Relaxed structures from a DFT study of interstitial Fe at the 90° Shockley partial in Si (Fd-3m)

They can include metastable forms and reference structures, such as a clean host or a free molecule. Learned potentials proposed many of the starting structures, and made any amorphous part.

The defect in the dipole's cell (FeSi576, charge +2, net moment 3.7 μB), relaxed in r2SCAN:
577
Lattice="18.8602 -18.9094 0.0129 21.0645 18.9094 -0.0214 0 0 15.3992" pbc="T T T"
Si 19.641 -16.146 0.019
Si 21.832 -15.347 0.02
Si 15.069 -12.994 0.015
Si 21.736 -12.989 0.014
Si 17.292 -12.201 0.017
Si 23.923 -12.161 0.012
Si 10.55 -9.863 0.017
Si 17.26 -9.835 0.013
Si 23.897 -9.819 0.008
Si 19.486 -9.052 0.011
Si 19.518 -6.689 0.011
Si 8.264 -5.883 0.011
Si 15.07 -5.896 0.005
Si 21.746 -5.901 0.007
Si 28.334 -5.935 0.017
Si 28.388 -3.595 0.026
Si 15.168 -3.53 0.005
Si 21.851 -3.54 0.009
Si 3.685 -2.756 0.021
Si 17.441 -2.756 0.005
Si 24.085 -2.749 0.002
Si 17.739 -0.406 0.013
Si 1.086 0.399 0.03
Si 19.977 0.398 -0.005
Si 20.262 2.749 0.006
Si 34.014 2.711 0.015
Si 7.34 2.79 0.002
Si 13.746 2.893 0.016
Si 29.331 3.437 0.05
Si 22.511 3.545 0.006
Si 15.955 3.602 0.006
Si 36.227 3.55 0.005
Si 29.363 5.834 0.024
Si 16.02 5.938 0.009
Si 22.622 5.904 0.005
Si 31.61 6.646 0
Si 18.231 6.707 0.002
Si 24.865 6.68 0.008
Si 24.897 9.047 0.004
Si 11.627 9.054 -0.009
Si 18.256 9.054 0.003
Si 13.845 9.775 0.037
Si 20.463 9.847 -0.001
Si 27.132 9.829 0.015
Si 13.851 12.103 0.02
Si 20.43 12.203 -0.005
Si 27.108 12.205 0.002
Si 22.639 12.995 -0.005
Si 22.54 15.355 -0.006
Si 18.154 16.163 0.007
Fe 32.652 -4.422 0.147
Si 3.35 -0.397 0.081
Si 7.632 0.427 0.072
Si 30.599 -2.846 0.185
Si 13.35 0.611 0.263
Si 31.145 -0.603 0.673
Si 11.136 0.615 1.255
Si 33.347 -0.607 1.66
Si 11.721 -3.425 1.806
Si 10.579 2.865 1.76
Si 16.324 -16.139 1.945
Si 18.528 -15.342 1.945
Si 18.421 -12.984 1.939
Si 25.024 -12.957 1.923
Si 13.897 -12.253 1.939
Si 20.63 -12.197 1.937
Si 13.893 -9.86 1.93
Si 20.596 -9.839 1.933
Si 27.185 -9.816 1.907
Si 16.132 -9.062 1.939
Si 29.406 -9.092 1.928
Si 9.433 -9.04 1.944
Si 22.805 -9.041 1.934
Si 29.405 -6.769 1.92
Si 16.166 -6.685 1.941
Si 22.833 -6.69 1.932
Si 9.438 -6.636 1.931
Si 18.413 -5.907 1.937
Si 25.049 -5.907 1.925
Si 11.689 -5.823 1.87
Si 25.142 -3.555 1.925
Si 4.837 -3.534 1.95
Si 18.518 -3.542 1.941
Si 33.727 -2.899 1.929
Si 20.768 -2.751 1.93
Si 14.057 -2.701 1.909
Si 21.046 -0.398 1.913
Si 27.611 -0.423 1.885
Si 23.316 0.393 1.864
Si 37.715 0.411 1.921
Si 23.622 2.743 1.919
Si 4.077 2.762 1.935
Si 16.969 2.755 1.937
Si 32.732 3.39 1.931
Si 19.195 3.544 1.933
Si 25.915 3.494 1.917
Si 6.23 3.609 1.905
Si 12.713 3.727 1.921
Si 32.721 5.805 1.922
Si 19.302 5.901 1.929
Si 25.991 5.871 1.922
Si 12.735 6.034 1.932
Si 14.953 6.728 1.936
Si 21.525 6.696 1.928
Si 8.344 6.769 1.862
Si 28.27 9.031 1.939
Si 21.562 9.057 1.928
Si 17.163 9.839 1.929
Si 23.786 9.846 1.927
Si 17.128 12.183 1.938
Si 23.761 12.212 1.924
Si 19.32 12.984 1.922
Si 25.985 13.009 1.927
Si 19.223 15.336 1.934
Si 21.408 16.147 1.92
Si 21.085 18.506 1.927
Si 31.592 -5.979 2.019
Si 27.359 -2.779 1.951
Si 7.061 -2.706 1.957
Si 14.53 -0.373 2.01
Si 4.482 0.415 2.001
Si 16.748 0.4 1.961
Si 30.384 2.651 2.033
Si 28.252 6.632 1.962
Si 14.965 9.056 1.961
Si 6.794 -0.34 2.107
Si 31.51 -3.644 2.19
Si 29.807 0.345 2.327
Si 11.235 -0.343 3.462
Si 34.256 0.336 3.683
Si 9.47 3.682 3.695
Si 26.088 -9.069 3.839
Si 12.777 -9.03 3.847
Si 26.095 -6.742 3.847
Si 12.793 -6.631 3.825
Si 24.076 -2.756 3.847
Si 10.661 -2.649 3.754
Si 24.292 -0.401 3.823
Si 36.567 -0.413 3.788
Si 1.106 0.407 3.849
Si 26.508 0.376 3.775
Si 33.985 2.705 3.827
Si 13.687 2.781 3.828
Si 22.525 3.541 3.845
Si 36.209 3.534 3.838
Si 22.633 5.905 3.848
Si 9.449 6.007 3.764
Si 24.879 6.685 3.845
Si 24.915 9.061 3.846
Si 27.151 12.253 3.847
Si 22.628 12.985 3.846
Si 22.524 15.343 3.845
Si 18.102 16.149 3.84
Si 19.647 -16.143 3.87
Si 21.836 -15.342 3.87
Si 15.063 -13.008 3.859
Si 21.733 -12.989 3.862
Si 17.287 -12.213 3.862
Si 23.927 -12.194 3.857
Si 10.549 -9.869 3.864
Si 17.261 -9.847 3.859
Si 23.888 -9.85 3.855
Si 19.486 -9.06 3.858
Si 19.52 -6.698 3.857
Si 28.313 -6.041 3.851
Si 15.054 -5.87 3.864
Si 21.744 -5.904 3.855
Si 8.326 -5.803 3.865
Si 28.308 -3.734 3.864
Si 34.811 -3.624 3.874
Si 15.128 -3.493 3.87
Si 21.85 -3.547 3.851
Si 8.313 -3.388 3.855
Si 3.662 -2.765 3.866
Si 17.42 -2.743 3.866
Si 3.338 -0.404 3.871
Si 17.724 -0.393 3.922
Si 13.431 0.424 3.902
Si 19.995 0.396 3.872
Si 20.275 2.749 3.855
Si 26.986 2.703 3.878
Si 7.296 2.893 3.857
Si 15.903 3.55 3.857
Si 29.357 5.824 3.917
Si 15.997 5.902 3.861
Si 31.609 6.636 3.856
Si 18.212 6.684 3.852
Si 11.643 6.771 3.852
Si 18.245 9.035 3.853
Si 11.637 9.091 3.859
Si 13.854 9.818 3.878
Si 20.452 9.836 3.853
Si 27.154 9.861 3.856
Si 13.851 12.144 3.897
Si 20.421 12.193 3.85
Si 16.03 12.948 3.865
Si 29.323 3.425 3.982
Si 30.416 -2.839 4.111
Si 7.704 0.603 4.123
Si 29.891 -0.578 4.551
Si 9.908 0.606 5.123
Si 27.679 -0.605 5.53
Si 10.447 2.85 5.628
Si 11.711 -3.435 5.739
Si 33.412 -0.427 5.716
Si 37.699 0.398 5.707
Si 8.357 6.747 5.714
Si 21.103 18.512 5.744
Si 16.298 -16.152 5.787
Si 18.509 -15.355 5.793
Si 18.411 -12.995 5.79
Si 25.022 -12.944 5.796
Si 13.94 -12.204 5.784
Si 20.621 -12.207 5.788
Si 13.915 -9.828 5.771
Si 20.585 -9.85 5.786
Si 27.192 -9.829 5.76
Si 22.793 -9.06 5.779
Si 29.398 -9.067 5.794
Si 9.432 -9.047 5.79
Si 16.15 -9.047 5.782
Si 16.18 -6.679 5.778
Si 22.817 -6.712 5.78
Si 29.397 -6.745 5.8
Si 9.437 -6.646 5.786
Si 31.602 -6.005 5.833
Si 18.424 -5.905 5.78
Si 25.029 -5.942 5.773
Si 11.683 -5.832 5.764
Si 4.822 -3.55 5.782
Si 25.082 -3.606 5.78
Si 18.533 -3.545 5.779
Si 27.289 -2.889 5.774
Si 20.782 -2.75 5.778
Si 33.705 -2.788 5.778
Si 7.032 -2.708 5.771
Si 14.018 -2.696 5.818
Si 21.065 -0.4 5.79
Si 4.321 0.409 5.823
Si 16.589 0.405 5.845
Si 23.302 0.405 5.772
Si 16.957 2.748 5.785
Si 4.079 2.773 5.783
Si 23.602 2.755 5.781
Si 19.191 3.536 5.776
Si 25.874 3.53 5.781
Si 32.861 3.512 5.786
Si 6.238 3.629 5.801
Si 12.66 3.582 5.754
Si 12.704 5.927 5.762
Si 19.3 5.896 5.777
Si 25.975 5.896 5.78
Si 32.785 5.885 5.775
Si 14.916 6.696 5.782
Si 21.527 6.687 5.774
Si 28.23 6.667 5.811
Si 14.939 9.037 5.799
Si 21.562 9.049 5.775
Si 28.261 9.052 5.788
Si 17.148 9.812 5.776
Si 23.786 9.834 5.773
Si 17.13 12.153 5.775
Si 23.757 12.2 5.769
Si 19.313 12.988 5.771
Si 25.978 12.994 5.771
Si 19.212 15.345 5.767
Si 21.403 16.148 5.766
Si 31.588 -3.684 5.925
Si 6.529 -0.374 5.884
Si 14.267 -0.335 5.947
Si 30.636 2.69 5.894
Si 31.233 0.385 6.189
Si 9.815 -0.374 7.309
Si 26.768 0.34 7.545
Si 10.411 -2.682 7.597
Si 24.448 -0.407 7.642
Si 34.519 0.375 7.603
Si 9.466 3.674 7.587
Si 9.441 5.997 7.641
Si 19.64 -16.147 7.718
Si 21.831 -15.348 7.719
Si 15.07 -12.993 7.715
Si 21.736 -12.989 7.713
Si 17.292 -12.201 7.716
Si 23.923 -12.161 7.711
Si 10.551 -9.863 7.717
Si 17.261 -9.835 7.712
Si 23.897 -9.819 7.708
Si 12.786 -9.051 7.698
Si 19.486 -9.051 7.711
Si 26.105 -9.038 7.684
Si 12.815 -6.666 7.675
Si 19.519 -6.689 7.711
Si 26.127 -6.698 7.698
Si 8.264 -5.883 7.71
Si 15.07 -5.896 7.705
Si 21.747 -5.901 7.706
Si 28.339 -5.931 7.719
Si 28.382 -3.586 7.73
Si 34.811 -3.634 7.677
Si 8.187 -3.51 7.699
Si 15.169 -3.53 7.704
Si 21.85 -3.54 7.709
Si 3.683 -2.756 7.72
Si 17.442 -2.756 7.705
Si 24.082 -2.75 7.702
Si 17.739 -0.406 7.713
Si 36.727 -0.409 7.664
Si 1.084 0.399 7.73
Si 19.977 0.398 7.694
Si 20.263 2.748 7.706
Si 27.024 2.699 7.669
Si 34.016 2.709 7.714
Si 7.34 2.79 7.701
Si 13.746 2.893 7.715
Si 29.331 3.438 7.749
Si 22.511 3.544 7.706
Si 15.955 3.604 7.705
Si 36.226 3.551 7.705
Si 29.363 5.834 7.723
Si 16.018 5.94 7.706
Si 22.622 5.904 7.704
Si 31.61 6.645 7.7
Si 11.646 6.738 7.681
Si 18.23 6.707 7.701
Si 24.865 6.679 7.707
Si 24.898 9.047 7.704
Si 11.643 9.06 7.689
Si 18.254 9.053 7.703
Si 13.849 9.823 7.724
Si 20.461 9.848 7.698
Si 27.132 9.829 7.715
Si 13.83 12.156 7.748
Si 20.43 12.205 7.694
Si 27.108 12.205 7.702
Si 16.024 12.941 7.683
Si 22.638 12.996 7.694
Si 22.537 15.355 7.691
Si 18.106 16.137 7.691
Si 3.349 -0.397 7.781
Si 7.632 0.427 7.772
Si 30.593 -2.847 7.873
Si 13.35 0.611 7.962
Si 31.138 -0.604 8.37
Si 11.136 0.615 8.954
Si 33.343 -0.602 9.364
Si 11.721 -3.425 9.506
Si 10.579 2.865 9.459
Si 16.323 -16.143 9.642
Si 18.526 -15.343 9.644
Si 18.421 -12.986 9.638
Si 25.023 -12.959 9.622
Si 13.896 -12.253 9.638
Si 20.629 -12.197 9.636
Si 13.893 -9.86 9.63
Si 20.596 -9.84 9.633
Si 27.185 -9.821 9.605
Si 16.132 -9.062 9.639
Si 29.403 -9.098 9.622
Si 9.434 -9.04 9.643
Si 22.804 -9.042 9.633
Si 29.4 -6.779 9.628
Si 16.167 -6.685 9.641
Si 22.833 -6.69 9.631
Si 9.438 -6.636 9.631
Si 18.413 -5.907 9.637
Si 25.049 -5.908 9.623
Si 11.689 -5.823 9.569
Si 25.136 -3.556 9.628
Si 4.835 -3.534 9.649
Si 18.518 -3.542 9.641
Si 33.749 -2.893 9.619
Si 20.769 -2.751 9.631
Si 14.058 -2.701 9.608
Si 21.045 -0.398 9.614
Si 27.609 -0.423 9.586
Si 23.315 0.393 9.564
Si 37.711 0.406 9.615
Si 23.622 2.743 9.619
Si 4.076 2.761 9.634
Si 16.968 2.757 9.636
Si 32.733 3.388 9.631
Si 19.195 3.544 9.633
Si 25.914 3.494 9.617
Si 6.229 3.607 9.604
Si 12.713 3.727 9.62
Si 32.721 5.803 9.622
Si 19.302 5.9 9.628
Si 25.991 5.871 9.622
Si 12.736 6.035 9.629
Si 14.952 6.734 9.632
Si 21.525 6.697 9.628
Si 8.342 6.766 9.561
Si 28.27 9.031 9.639
Si 14.958 9.061 9.641
Si 21.561 9.058 9.626
Si 17.158 9.842 9.625
Si 23.785 9.846 9.626
Si 17.129 12.185 9.614
Si 23.762 12.212 9.622
Si 19.319 12.989 9.619
Si 25.985 13.009 9.626
Si 19.215 15.34 9.615
Si 21.401 16.145 9.615
Si 21.083 18.504 9.626
Si 31.592 -6.013 9.709
Si 27.351 -2.78 9.652
Si 7.06 -2.706 9.656
Si 14.531 -0.373 9.709
Si 4.481 0.414 9.7
Si 16.748 0.401 9.661
Si 30.384 2.653 9.733
Si 28.252 6.632 9.662
Si 31.579 -3.69 9.796
Si 6.793 -0.34 9.806
Si 29.804 0.349 10.024
Si 11.235 -0.343 11.161
Si 34.255 0.337 11.38
Si 9.47 3.681 11.394
Si 26.088 -9.071 11.537
Si 12.777 -9.031 11.547
Si 26.09 -6.743 11.548
Si 12.793 -6.631 11.525
Si 28.306 -6.042 11.547
Si 24.076 -2.756 11.55
Si 10.661 -2.649 11.454
Si 24.292 -0.401 11.524
Si 36.567 -0.414 11.485
Si 1.107 0.407 11.545
Si 26.508 0.375 11.476
Si 33.985 2.705 11.53
Si 13.686 2.781 11.526
Si 22.525 3.541 11.545
Si 36.21 3.534 11.536
Si 22.633 5.906 11.547
Si 9.449 6.006 11.463
Si 24.878 6.685 11.544
Si 11.643 6.769 11.55
Si 18.244 9.036 11.547
Si 24.915 9.062 11.546
Si 20.422 12.195 11.544
Si 27.151 12.253 11.547
Si 16.032 12.95 11.544
Si 22.629 12.985 11.545
Si 22.52 15.343 11.54
Si 18.111 16.149 11.537
Si 19.647 -16.144 11.569
Si 21.835 -15.342 11.57
Si 15.063 -13.008 11.558
Si 21.732 -12.99 11.562
Si 17.287 -12.213 11.561
Si 23.926 -12.195 11.556
Si 10.549 -9.869 11.564
Si 23.888 -9.85 11.554
Si 17.261 -9.847 11.559
Si 19.486 -9.06 11.557
Si 19.52 -6.698 11.556
Si 15.055 -5.87 11.563
Si 21.744 -5.904 11.554
Si 8.326 -5.803 11.564
Si 28.313 -3.735 11.56
Si 34.824 -3.621 11.559
Si 15.128 -3.493 11.57
Si 21.85 -3.548 11.553
Si 8.313 -3.389 11.554
Si 3.659 -2.766 11.565
Si 17.42 -2.743 11.566
Si 3.337 -0.405 11.57
Si 17.724 -0.392 11.622
Si 13.431 0.424 11.601
Si 19.994 0.396 11.572
Si 20.275 2.749 11.554
Si 26.985 2.702 11.578
Si 7.296 2.892 11.556
Si 15.903 3.552 11.557
Si 29.357 5.825 11.617
Si 15.996 5.905 11.558
Si 31.608 6.636 11.555
Si 18.212 6.685 11.551
Si 11.638 9.089 11.554
Si 13.858 9.808 11.572
Si 20.451 9.837 11.551
Si 27.154 9.861 11.556
Si 13.86 12.129 11.583
Si 30.433 -2.844 11.703
Si 29.321 3.426 11.681
Si 7.704 0.602 11.822
Si 29.897 -0.598 12.237
Si 9.908 0.605 12.823
Si 27.685 -0.607 13.226
Si 10.446 2.85 13.327
Si 11.711 -3.435 13.439
Si 33.408 -0.424 13.417
Si 37.704 0.401 13.4
Si 8.357 6.745 13.412
Si 17.134 12.152 13.449
Si 21.107 18.513 13.443
Si 16.299 -16.15 13.486
Si 18.51 -15.355 13.492
Si 18.411 -12.995 13.489
Si 25.021 -12.945 13.495
Si 13.94 -12.206 13.484
Si 20.621 -12.207 13.488
Si 20.585 -9.85 13.486
Si 13.914 -9.829 13.47
Si 27.19 -9.831 13.458
Si 22.794 -9.06 13.479
Si 29.398 -9.07 13.488
Si 9.432 -9.046 13.49
Si 16.149 -9.048 13.481
Si 16.18 -6.68 13.478
Si 22.815 -6.712 13.481
Si 29.386 -6.749 13.5
Si 9.437 -6.645 13.486
Si 31.598 -6.03 13.504
Si 18.424 -5.905 13.48
Si 25.025 -5.942 13.472
Si 11.683 -5.832 13.463
Si 31.57 -3.684 13.541
Si 4.821 -3.551 13.481
Si 25.088 -3.606 13.481
Si 18.532 -3.545 13.479
Si 27.297 -2.89 13.469
Si 20.781 -2.75 13.479
Si 33.719 -2.783 13.456
Si 7.032 -2.708 13.471
Si 14.018 -2.696 13.518
Si 21.065 -0.399 13.49
Si 4.321 0.408 13.522
Si 16.588 0.406 13.545
Si 23.302 0.406 13.472
Si 16.957 2.749 13.483
Si 4.079 2.773 13.483
Si 23.602 2.756 13.481
Si 19.191 3.537 13.476
Si 25.874 3.531 13.481
Si 32.857 3.51 13.486
Si 6.238 3.629 13.5
Si 12.66 3.581 13.453
Si 12.703 5.926 13.46
Si 19.3 5.897 13.476
Si 25.975 5.897 13.48
Si 32.783 5.884 13.475
Si 14.917 6.691 13.485
Si 21.527 6.687 13.473
Si 28.23 6.667 13.511
Si 14.943 9.033 13.493
Si 21.562 9.049 13.473
Si 28.261 9.052 13.488
Si 17.151 9.81 13.474
Si 23.786 9.834 13.472
Si 23.757 12.2 13.468
Si 19.317 12.986 13.469
Si 25.978 12.994 13.471
Si 19.217 15.344 13.462
Si 21.408 16.149 13.468
Si 6.529 -0.374 13.583
Si 14.266 -0.335 13.646
Si 30.632 2.686 13.592
Si 31.226 0.377 13.883
Si 9.815 -0.374 15.009
Si 26.772 0.338 15.241
Si 34.876 -3.628 15.344
Si 10.411 -2.682 15.296
Si 24.451 -0.407 15.341
Si 34.519 0.375 15.3
Si 9.466 3.673 15.287
Si 9.439 5.995 15.341
Si 12.786 -9.051 15.398
Si 26.105 -9.04 15.383
Si 12.815 -6.666 15.375
Si 26.121 -6.7 15.397
Si 8.187 -3.51 15.398
Si 36.732 -0.389 15.364
Si 27.024 2.699 15.368
Si 11.646 6.731 15.382
Si 16.063 12.918 15.381
